Relaxed surfaces of KNiAgF6 (F-43m)

Miller indices refer to the conventional cell with roughly a = 8.1 Å. A slab's termination, or an adsorbate's site, needn't be the most stable one. Unless it was free, the lattice is the bulk crystal's, which may come from another functional.

A (100) slab (3 Ag, 18 F, 3 K and 3 Ni atoms), relaxed in r2SCAN+U with the first 9 atoms held:
27
Lattice="5.699 0 0 0 5.699 0 0 0 25.717" pbc="T T F"
Ag 0 0 11.81
F 1.483 1.483 11.81
F 4.216 1.483 11.81
Ni 2.85 2.85 11.81
F 1.483 4.216 11.81
F 4.216 4.216 11.81
F 2.85 2.85 13.742
K 0 2.85 13.825
F 0 0 13.907
F 1.397 1.325 7.643
F 4.302 1.325 7.643
F 1.397 4.374 7.643
F 4.302 4.374 7.643
Ag 2.85 2.85 7.689
Ni 0 0 7.8
F 0 0 9.722
K 2.85 0 9.728
F 2.85 2.85 9.947
Ni 0 0 15.778
F 1.348 1.339 15.774
F 4.351 1.339 15.774
Ag 2.85 2.85 15.834
F 1.348 4.36 15.774
F 4.351 4.36 15.774
F 0 0 17.562
K 2.85 0 17.775
F 2.85 2.85 17.852

A (100) slab (6 Ag, 36 F, 6 K and 6 Ni atoms, net moment 0.2 μB), relaxed in r2SCAN+U:
54
Lattice="8.0596 0 0 0 8.0596 0 0 0 27.6495" pbc="T T F"
F 0.102 4.129 7.922
K 2.015 6.045 7.86
F 3.928 7.961 7.922
Ag 7.987 0.073 9.722
F 3.932 1.878 9.726
F 0.098 2.152 9.726
Ag 4.103 3.957 9.722
Ni 0.037 4.066 9.686
F 1.984 4.06 9.681
F 6.183 4.112 9.727
F 0.017 6.014 9.676
F 4.013 6.075 9.676
F 2.046 8.029 9.681
Ni 3.992 8.023 9.686
F 5.906 7.978 9.727
F 0.034 4.064 11.502
F 3.996 8.025 11.502
K 2.015 2.015 11.758
K 6.045 6.045 11.757
F 4.034 4.034 12.033
F 8.055 8.056 12.033
F 1.91 0 13.825
Ag 4.025 0 13.825
F 6.141 0 13.825
Ni 8.056 0 13.825
F 8.057 1.913 13.818
F 4.033 2.117 13.818
Ag 0.005 4.03 13.825
F 2.12 4.03 13.825
Ni 4.034 4.03 13.825
F 5.948 4.03 13.825
F 4.033 5.942 13.832
F 8.057 6.147 13.832
F 8.055 0.004 15.616
F 4.034 4.026 15.616
K 6.045 2.015 15.892
K 2.015 6.045 15.892
F 3.996 0.034 16.148
F 0.034 3.995 16.148
F 5.906 0.082 17.923
F 6.183 3.948 17.923
Ag 4.103 4.103 17.927
F 0.098 5.908 17.923
F 3.932 6.182 17.923
Ag 7.987 7.987 17.927
F 2.046 0.03 17.969
Ni 3.992 0.037 17.963
F 0.017 2.045 17.974
F 4.013 1.985 17.974
Ni 0.037 3.993 17.963
F 1.984 4 17.969
F 3.928 0.099 19.727
F 0.102 3.931 19.727
K 2.015 2.015 19.79

A (311) slab (5 Ag, 30 F, 5 K and 5 Ni atoms, net moment 4 μB), relaxed in r2SCAN+U with the first 15 atoms held:
45
Lattice="5.699 0 0 -2.8495 9.4508 0 0 0 27.7104" pbc="T T F"
Ag 2.85 7.732 12.008
F 0 4.331 12.541
K 2.85 4.296 12.615
F -1.366 9.074 12.64
F 1.366 9.074 12.64
Ni 2.85 0.859 13.223
F 1.483 2.095 13.805
F 4.216 2.095 13.805
F 2.85 6.838 13.905
Ag 0 3.437 14.438
K 0 0 15.045
F 2.85 0.035 14.971
F 1.483 4.778 15.07
F 4.216 4.778 15.07
Ni 2.85 6.014 15.653
F -1.454 8.924 7.93
Ni 0.114 0.51 8.648
F 4.079 1.324 8.704
F 1.184 2.069 8.709
F 0.006 5.912 9.225
Ag 2.886 2.803 9.497
K -0.041 8.437 10.078
F 2.731 8.817 10.155
F 4.501 3.707 10.285
F 1.656 4.159 10.332
Ni 0.019 5.137 10.826
F -1.443 6.267 11.359
F 2.82 1.609 11.518
F 1.264 6.444 11.472
F -1.489 7.263 16.193
F 1.51 7.293 16.159
F -0.287 2.612 16.579
Ag 0.015 8.58 16.851
K 0.093 5.324 17.216
F 1.426 0.54 17.358
F 2.673 5.408 17.597
F 4.365 0.365 17.652
Ni 0.049 1.596 18.203
F 1.449 3.019 18.491
F 0.007 7.564 18.615
Ag 3.206 3.886 18.731
F -0.987 4.862 19.385
F 4.114 2.328 19.453
F 0.385 0.747 19.827
K 2.882 0.15 20.047

A (210) slab (6 Ag, 36 F, 6 K and 6 Ni atoms, net moment 4.8 μB), relaxed in r2SCAN+U with the first 27 atoms held:
54
Lattice="8.0596 0 0 -4.0298 9.0109 0 0 0 27.3849" pbc="T T F"
F 0 1.728 11.384
K -2.015 6.308 11.421
F 4.03 1.876 11.458
F 4.03 8.147 12.249
Ag 0 3.604 12.322
F 2.097 3.604 12.322
Ni 4.03 3.604 12.322
F 5.962 3.604 12.322
F 0 8.073 12.396
K 6.045 0.901 13.223
F 4.03 5.333 13.187
F 0 5.48 13.26
F 4.03 2.74 14.051
F -1.932 7.209 14.125
Ni 0 7.209 14.125
F 1.932 7.209 14.125
Ag 4.03 7.209 14.125
F 0 2.666 14.198
K 2.015 4.505 15.026
F 0 8.937 14.989
F 0 0.074 15.063
Ni 0 1.802 15.927
F 1.932 1.802 15.927
Ag 4.03 1.802 15.927
F 6.127 1.802 15.927
F 0 6.345 15.853
F 4.03 6.271 16.001
F 3.919 3.877 7.674
F 1.794 5.402 8.389
F -1.913 5.538 8.475
Ag 3.975 5.585 8.571
F 3.959 0.956 8.705
Ni -0.047 5.529 8.814
K 2.319 2.796 9.518
F 4.072 7.42 9.459
F -0.087 7.156 9.7
F -0.001 4.348 10.292
F 1.884 0.098 10.401
Ag 4.032 0.05 10.49
F 6.139 0.07 10.555
Ni 4.006 9.005 10.562
F 4.046 4.503 10.658
F -0.037 3.68 16.614
K -2.069 8.42 17.057
F 4.473 3.773 17.195
F 0.032 1.021 17.622
Ag -0.344 5.358 17.566
Ni 3.88 5.413 17.623
F 3.969 0.985 17.783
F 2.131 5.27 17.808
F -0.491 6.996 18.508
K 6.11 2 18.738
F 4.826 6.403 18.694
F -0.856 4.365 19.121

A (110) slab (4 Ag, 24 F, 4 K and 4 Ni atoms, net moment 4 μB), relaxed in r2SCAN+U:
36
Lattice="5.699 0 0 0 8.0596 0 0 0 27.0747" pbc="T T F"
F 1.499 8.034 7.955
F 4.2 8.034 7.955
F 2.85 2.484 8.518
K 0 1.873 8.922
Ag 2.85 0.064 9.285
Ni 2.85 4.078 9.39
F 2.85 5.852 9.722
F 1.359 3.748 10.496
F 4.34 3.748 10.496
F 1.431 0.195 10.68
F 4.268 0.195 10.68
F 0 6.112 11.951
Ni 0 0 12.084
Ag 0 3.987 12.078
F 0 1.917 12.185
K 2.85 6.089 12.243
F 1.367 8.042 13.48
F 4.332 8.042 13.48
F 1.482 4.012 13.595
F 4.217 4.012 13.595
K 0 2.059 14.832
F 2.85 5.947 14.89
Ni 2.85 4.03 14.991
Ag 2.85 8.017 14.997
F 2.85 2.083 15.124
F 1.419 4.225 16.394
F 4.28 4.225 16.394
F 1.491 7.778 16.578
F 4.208 7.778 16.578
F 0 1.823 17.353
Ni 0 0.048 17.685
Ag 0 4.094 17.79
K 2.85 5.902 18.153
F 0 6.514 18.557
F 1.351 4.004 19.12
F 4.348 4.004 19.12
